Relaxed structures from a DFT study of gaseous WO3; name: tungsten trioxide

They can include metastable forms and fragments. An ion may have rearranged or come apart. Learned potentials proposed many of the starting structures.

The cation of WO3 (3 O and 1 W atoms, charge +1, doublet), relaxed in ωB97X-D3(BJ):
4
pbc="F F F"
W -0.446 -0.094 -0.289
O 0.877 -0.894 -0.926
O 0.177 1.63 -0.067
O -0.607 -0.643 1.282

The anion of WO3 (3 O and 1 W atoms, charge -1, doublet), relaxed in ωB97X-D3(BJ):
4
pbc="F F F"
W -0.17 -0.056 -0.18
O 1.236 -0.925 -0.76
O -0.111 1.691 -0.303
O -0.955 -0.71 1.243
